Relaxed structures from a DFT study of these cases:
- the Al-F pair (Al on Mo's site and F off-centre on a vacant Mo site) in Mo (Im-3m); 108-site supercell
- Al on Mo's site in Mo (Im-3m); 108-site supercell
- F off-centre on a vacant Mo site in Mo (Im-3m); 108-site supercell

They can include metastable forms, forms that only their symmetry keeps from distorting, and reference structures, such as a clean host or a free molecule. Many lattices were held, and may come from another functional. Learned potentials proposed many of the starting structures, and made any amorphous part.

A supercell with Al in place of Mo and F in place of Mo (1 Al, 1 F and 106 Mo atoms), relaxed in r2SCAN:
108
Lattice="0 -9.4647 -9.4647 9.4647 -9.4647 0 -9.4647 -9.4647 0" pbc="T T T"
Mo 3.155 -22.084 -9.463
Mo -3.165 -18.917 -9.457
Mo 0 -18.929 -9.463
Mo 3.165 -18.919 -9.456
Mo -6.297 -15.784 -9.457
Al -1.579 -23.663 -7.9
Mo 1.534 -23.661 -7.883
Mo -1.576 -20.55 -7.883
Mo -4.737 -20.507 -7.887
Mo 1.578 -20.506 -7.876
Mo 4.733 -20.511 -7.888
Mo -7.888 -17.357 -7.887
Mo -4.732 -17.352 -7.887
Mo -1.574 -17.362 -7.887
Mo 1.573 -17.352 -7.888
Mo 4.729 -17.355 -7.886
Mo 7.893 -17.312 -7.885
Mo -4.743 -14.193 -7.887
Mo -1.577 -14.197 -7.889
Mo 1.586 -14.196 -7.889
Mo 4.772 -14.191 -7.885
Mo -1.576 -11.034 -7.889
Mo 1.576 -11.044 -7.89
Mo 0.027 -22.058 -6.376
Mo -6.305 -18.924 -6.325
Mo -3.147 -18.936 -6.299
Mo -0.003 -18.924 -6.302
Mo 3.148 -18.936 -6.3
Mo 6.304 -18.926 -6.322
Mo -6.316 -15.767 -6.299
Mo -3.161 -15.78 -6.322
Mo 0 -15.772 -6.314
Mo 3.158 -15.78 -6.322
Mo 6.302 -15.782 -6.282
Mo -6.305 -12.622 -6.302
Mo -3.152 -12.62 -6.314
Mo 0 -12.619 -6.323
Mo 3.152 -12.62 -6.315
Mo 6.293 -12.605 -6.285
Mo -0.001 -9.468 -6.315
Mo 0.015 -6.327 -6.285
Mo -1.608 -20.469 -4.691
Mo 1.598 -20.486 -4.707
Mo -4.737 -17.356 -4.723
Mo -1.579 -17.343 -4.735
Mo 1.582 -17.35 -4.733
Mo 4.736 -17.348 -4.728
Mo -7.849 -14.228 -4.691
Mo -4.724 -14.198 -4.735
Mo -1.576 -14.195 -4.726
Mo 1.576 -14.198 -4.733
Mo 4.72 -14.198 -4.729
Mo 7.842 -14.242 -4.742
Mo -4.73 -11.037 -4.733
Mo -1.579 -11.043 -4.733
Mo 1.581 -11.039 -4.731
Mo 4.728 -11.046 -4.739
Mo -1.579 -7.9 -4.729
Mo 1.574 -7.891 -4.739
F -0.007 -22.092 -4.181
Mo -3.148 -18.934 -3.16
Mo 3.149 -18.935 -3.157
Mo -6.314 -15.767 -3.16
Mo -3.156 -15.775 -3.16
Mo 0 -15.771 -3.16
Mo 3.156 -15.772 -3.158
Mo -3.152 -12.62 -3.16
Mo 0 -12.62 -3.163
Mo 3.154 -12.623 -3.157
Mo -3.153 -9.463 -3.158
Mo -0.003 -9.466 -3.157
Mo 3.157 -9.462 -3.159
Mo -3.151 -6.306 -3.152
Mo -0.004 -18.915 -3.134
Mo -6.295 -12.624 -3.134
Mo 6.299 -12.621 -3.13
Mo -0.002 -6.321 -3.13
Mo -1.581 -17.346 -1.576
Mo 1.577 -17.341 -1.573
Mo -4.727 -14.2 -1.576
Mo 1.583 -14.198 -1.578
Mo 4.726 -14.2 -1.574
Mo -7.879 -11.034 -1.59
Mo -4.722 -11.043 -1.573
Mo -1.579 -11.036 -1.578
Mo 1.574 -11.045 -1.572
Mo 4.723 -11.037 -1.578
Mo 7.887 -11.038 -1.584
Mo -4.736 -7.891 -1.579
Mo -1.581 -7.894 -1.574
Mo 1.582 -7.897 -1.578
Mo 4.734 -7.886 -1.571
Mo -1.578 -4.732 -1.598
Mo 1.582 -4.733 -1.584
Mo -1.578 -14.197 -1.539
Mo 0.02 -15.791 -0.018
Mo -3.172 -12.6 -0.018
Mo 0.019 -12.601 -0.029
Mo -6.323 -9.478 -0.011
Mo 6.321 -9.477 -0.014
Mo -3.142 -6.296 -0.013
Mo 0.001 -6.306 -0.002
Mo 3.143 -6.299 -0.014
Mo 6.284 -6.335 -0.01
Mo -3.151 -3.154 -0.002
Mo 0 -3.155 -0.045
Mo 3.149 -3.157 -0.005
Mo -0.002 -0.006 -0.005
